Relaxed crystal structures

MoCl3 (C2/m), relaxed in r2SCAN+rVV10:
{"group": "C2/m", "cell": {"a": 6.142, "b": 9.905, "c": 6.295, "beta": 108.33}, "sites": [["Mo", "4g", 0, 0.1451, 0], ["Cl", "4i", 0.251, 0, 0.2706], ["Cl", "8j", 0.2416, 0.3301, 0.2247]]}

MoCl4 (C2/m), relaxed in r2SCAN+rVV10:
{"group": "I2/m", "cell": {"a": 8.636, "b": 6.568, "c": 8.106, "beta": 92.69}, "sites": [["Mo", "4g", 0, 0.2132, 0], ["Cl", "4i", 0.2184, 0, 0.0363], ["Cl", "4i", 0.1877, 0.5, 0.0314], ["Cl", "8j", -0.03, 0.241, 0.279]]}

MoCl3 (Pmmn), relaxed in r2SCAN+rVV10:
{"group": "Pmmn", "origin": 2, "cell": {"a": 5.912, "b": 10.703, "c": 6.183}, "sites": [["Mo", "4f", 0.0132, 0.25, 0.2544], ["Cl", "2a", 0.25, 0.25, 0.5756], ["Cl", "4e", 0.25, 0.4108, 0.0938], ["Cl", "2b", 0.75, 0.25, 0.9467], ["Cl", "4e", 0.75, 0.4039, 0.4083]]}

MoCl3 (Pmmn), relaxed in r2SCAN+rVV10:
{"group": "Pmmn", "origin": 2, "cell": {"a": 5.826, "b": 10.725, "c": 6.198}, "sites": [["Mo", "4f", 0.0189, 0.25, 0.2558], ["Cl", "2a", 0.25, 0.25, 0.5787], ["Cl", "4e", 0.25, 0.4116, 0.0943], ["Cl", "2b", 0.75, 0.25, 0.9486], ["Cl", "4e", 0.75, 0.4037, 0.4093]]}

Rb2MoCl4 (I4/mmm), relaxed in r2SCAN+rVV10:
{"group": "I4/mmm", "cell": {"a": 10.388, "c": 8.061}, "sites": [["Mo", "4e", 0, 0, 0.1341], ["Cl", "16n", 0, 0.2284, 0.2155], ["Rb", "8h", 0.2685, 0.2685, 0]]}

MoCl2F (C2/m), relaxed in r2SCAN+rVV10:
{"group": "C2/m", "cell": {"a": 12.685, "b": 4.071, "c": 6.509, "beta": 105.62}, "sites": [["Mo", "4i", -0.0003, 0, 0.2143], ["F", "4i", -0.0006, 0.5, 0.2219], ["Cl", "4i", 0.1583, 0, 0.0844], ["Cl", "4i", 0.1335, 0, 0.5693]]}

WMoCl4F2 (Cm), relaxed in r2SCAN+rVV10:
{"group": "Cm", "cell": {"a": 12.763, "b": 4.075, "c": 6.423, "beta": 105.51}, "sites": [["Mo", "2a", 0, 0, 0.209], ["W", "2a", 0.0006, 0, 0.791], ["F", "2a", -0.0003, 0.5, 0.2244], ["F", "2a", 0.0009, 0.5, 0.7764], ["Cl", "2a", 0.1597, 0, 0.0834], ["Cl", "2a", 0.841, 0, 0.9115], ["Cl", "2a", 0.1324, 0, 0.5714], ["Cl", "2a", 0.8681, 0, 0.4325]]}

WMoCl4F2 (Cm), relaxed in r2SCAN+rVV10:
{"group": "Cm", "cell": {"a": 12.598, "b": 4.102, "c": 6.529, "beta": 105.64}, "sites": [["Mo", "2a", 0, 0, 0.209], ["W", "2a", 0.0007, 0, 0.7762], ["F", "2a", -0.0004, 0.5, 0.2144], ["F", "2a", 0.0012, 0.5, 0.7687], ["Cl", "2a", 0.1584, 0, 0.0732], ["Cl", "2a", 0.8424, 0, 0.9062], ["Cl", "2a", 0.1349, 0, 0.5634], ["Cl", "2a", 0.8657, 0, 0.425]]}

Rb3Mo2Cl9 (R3m), relaxed in r2SCAN+rVV10:
{"group": "R3m", "cell": {"a": 7.06, "c": 25.616}, "sites": [["Mo", "3a", 0, 0, 0.393], ["Mo", "3a", 0, 0, 0.5003], ["Rb", "3a", 0, 0, 0.9919], ["Rb", "3a", 0, 0, 0.2308], ["Rb", "3a", 0, 0, 0.7784], ["Cl", "9b", 0.1611, 0.8389, 0.3398], ["Cl", "9b", 0.8296, 0.1704, 0.4464], ["Cl", "9b", 0.164, 0.836, 0.5515]]}

Rb3MoOCl4 (P4/mmm), relaxed in r2SCAN+rVV10:
{"group": "P4/mmm", "cell": {"a": 7.458, "c": 3.849}, "sites": [["Mo", "1a", 0, 0, 0], ["O", "1b", 0, 0, 0.5], ["Cl", "4j", 0.2447, 0.2447, 0], ["Rb", "2e", 0, 0.5, 0.5], ["Rb", "1d", 0.5, 0.5, 0.5]]}

RbVMoCl6 (P3m1), relaxed in r2SCAN+rVV10:
{"group": "P3m1", "cell": {"a": 7.003, "c": 5.88}, "sites": [["Mo", "1a", 0, 0, 0], ["V", "1a", 0, 0, 0.4851], ["Rb", "1b", "1/3", "2/3", 0.7473], ["Cl", "3d", 0.1636, 0.8364, 0.2427], ["Cl", "3d", 0.8402, 0.1598, 0.7432]]}

Mo2Cl3F3 (Cmcm), relaxed in r2SCAN+rVV10:
{"group": "Cmcm", "cell": {"a": 4.067, "b": 12.299, "c": 12.461}, "sites": [["Mo", "8f", 0, 0.0166, 0.1446], ["F", "8f", 0, 0.5125, 0.1405], ["F", "4c", 0, 0.8904, 0.25], ["Cl", "4c", 0, 0.1801, 0.25], ["Cl", "8f", 0, 0.134, 0.9855]]}

MoCl3 (P63/mcm), relaxed in r2SCAN+rVV10:
{"group": "P6_3/mcm", "cell": {"a": 6.119, "c": 6.365}, "sites": [["Mo", "2b", 0, 0, 0], ["Cl", "6g", 0.3079, 0, 0.25]]}
